Relaxed crystal structures

MgHfGe2Te6 (R3), relaxed in r2SCAN+rVV10:
{"group": "R3", "cell": {"a": 7.109, "c": 21.302}, "sites": [["Hf", "3a", 0, 0, 0.6667], ["Mg", "3a", 0, 0, 0.3349], ["Ge", "3a", 0, 0, 0.0566], ["Ge", "3a", 0, 0, 0.9442], ["Te", "9b", 0.9867, 0.3436, 0.0875], ["Te", "9b", 0.99, 0.6437, 0.9138]]}

HfGeTe3 (P21/m), relaxed in r2SCAN+rVV10:
{"group": "P2_1/m", "cell": {"a": 7.335, "b": 4.007, "c": 10.439, "beta": 91.52}, "sites": [["Hf", "2e", 0.0846, 0.25, 0.1566], ["Ge", "2e", 0.251, 0.75, 0.4499], ["Te", "2e", 0.752, 0.25, 0.0012], ["Te", "2e", 0.919, 0.75, 0.3168], ["Te", "2e", 0.4156, 0.25, 0.3123]]}

HfGeTe2Se (P21/m), relaxed in r2SCAN+rVV10:
{"group": "P2_1/m", "cell": {"a": 7.273, "b": 3.939, "c": 10.259, "beta": 90.64}, "sites": [["Hf", "2e", 0.0853, 0.25, 0.1462], ["Ge", "2e", 0.2588, 0.75, 0.439], ["Se", "2e", 0.7792, 0.25, -0.0014], ["Te", "2e", 0.9196, 0.75, 0.3168], ["Te", "2e", 0.4242, 0.25, 0.2939]]}

HfGeTe2Se (C2/m), relaxed in r2SCAN+rVV10:
{"group": "C2/m", "cell": {"a": 14.656, "b": 3.908, "c": 10.1, "beta": 90.91}, "sites": [["Hf", "4i", 0.2, 0, 0.1413], ["Ge", "4i", 0.585, 0, 0.4176], ["Se", "4i", 0.3591, 0, 0.0184], ["Te", "4i", 0.7644, 0, 0.3317], ["Te", "4i", 0.0195, 0, 0.2548]]}

HfGeTe3 (C2/m), relaxed in r2SCAN+rVV10:
{"group": "C2/m", "cell": {"a": 14.954, "b": 4.008, "c": 10.173, "beta": 91.52}, "sites": [["Hf", "4i", 0.1981, 0, 0.1519], ["Ge", "4i", 0.5999, 0, 0.4325], ["Te", "4i", 0.3701, 0, 0.0267], ["Te", "4i", 0.7684, 0, 0.3324], ["Te", "4i", 0.0281, 0, 0.2773]]}

Hf2Ge2Te5Se (Cm), relaxed in r2SCAN+rVV10:
{"group": "Cm", "cell": {"a": 14.769, "b": 3.954, "c": 10.18, "beta": 90.51}, "sites": [["Hf", "2a", 0.2, 0, 0.147], ["Hf", "2a", 0.8003, 0, 0.8545], ["Ge", "2a", 0.5874, 0, 0.4248], ["Ge", "2a", 0.4095, 0, 0.5759], ["Se", "2a", 0.3547, 0, 0.014], ["Te", "2a", 0.6245, 0, 0.9729], ["Te", "2a", 0.7647, 0, 0.331], ["Te", "2a", 0.2349, 0, 0.6675], ["Te", "2a", 0.0219, 0, 0.266], ["Te", "2a", 0.9765, 0, 0.7345]]}

HfGeAs2Te6 (Cm), relaxed in r2SCAN+rVV10:
{"group": "Cm", "cell": {"a": 14.731, "b": 4.026, "c": 10.181, "beta": 93.64}, "sites": [["Hf", "2a", 0.202, 0, 0.15], ["As", "2a", 0.798, 0, 0.8512], ["Ge", "2a", 0.6144, 0, 0.4315], ["As", "2a", 0.3927, 0, 0.5666], ["Te", "2a", 0.3718, 0, 0.0176], ["Te", "2a", 0.6337, 0, 0.9635], ["Te", "2a", 0.7796, 0, 0.3262], ["Te", "2a", 0.2305, 0, 0.6586], ["Te", "2a", 0.0343, 0, 0.2729], ["Te", "2a", 0.9708, 0, 0.7108]]}

HfGeAs2Te6 (Cm), no spin, relaxed in r2SCAN+rVV10:
{"group": "Cm", "cell": {"a": 14.659, "b": 4.038, "c": 10.144, "beta": 94.87}, "sites": [["Hf", "2a", 0.202, 0, 0.15], ["Ge", "2a", 0.8075, 0, 0.8836], ["As", "2a", 0.639, 0, 0.476], ["As", "2a", 0.395, 0, 0.5718], ["Te", "2a", 0.3788, 0, 0.0521], ["Te", "2a", 0.6293, 0, 0.974], ["Te", "2a", 0.7826, 0, 0.3383], ["Te", "2a", 0.2303, 0, 0.6597], ["Te", "2a", 0.0506, 0, 0.3135], ["Te", "2a", 0.9771, 0, 0.7149]]}

HfGeSb2Te6 (Cm), relaxed in r2SCAN+rVV10:
{"group": "Cm", "cell": {"a": 14.944, "b": 4.149, "c": 10.404, "beta": 94.16}, "sites": [["Hf", "2a", 0.202, 0, 0.15], ["Sb", "2a", 0.8012, 0, 0.8535], ["Ge", "2a", 0.6214, 0, 0.4359], ["Sb", "2a", 0.4011, 0, 0.5518], ["Te", "2a", 0.3742, 0, 0.0352], ["Te", "2a", 0.6308, 0, 0.9756], ["Te", "2a", 0.7788, 0, 0.322], ["Te", "2a", 0.2283, 0, 0.6464], ["Te", "2a", 0.0422, 0, 0.2829], ["Te", "2a", 0.9825, 0, 0.7123]]}

Hf2SnGeTe6 (Cm), relaxed in r2SCAN+rVV10:
{"group": "Cm", "cell": {"a": 15.089, "b": 4.046, "c": 10.289, "beta": 91.78}, "sites": [["Hf", "2a", 0.198, 0, 0.15], ["Hf", "2a", 0.8, 0, 0.8495], ["Ge", "2a", 0.5985, 0, 0.4284], ["Sn", "2a", 0.4052, 0, 0.561], ["Te", "2a", 0.367, 0, 0.0278], ["Te", "2a", 0.63, 0, 0.9759], ["Te", "2a", 0.7656, 0, 0.3301], ["Te", "2a", 0.2286, 0, 0.6728], ["Te", "2a", 0.0288, 0, 0.2744], ["Te", "2a", 0.9728, 0, 0.7405]]}

Hf2Ge2Te5Se (P3m1), relaxed in r2SCAN+rVV10:
{"group": "P3m1", "cell": {"a": 3.946, "c": 21.605}, "sites": [["Te", "1b", "1/3", "2/3", 0], ["Hf", "1a", 0, 0, 0.0817], ["Te", "1c", "2/3", "1/3", 0.1626], ["Te", "1b", "1/3", "2/3", 0.315], ["Hf", "1a", 0, 0, 0.3978], ["Se", "1c", "2/3", "1/3", 0.4643], ["Te", "1a", 0, 0, 0.6179], ["Ge", "1b", "1/3", "2/3", 0.6873], ["Ge", "1c", "2/3", "1/3", 0.7733], ["Te", "1a", 0, 0, 0.8427]]}
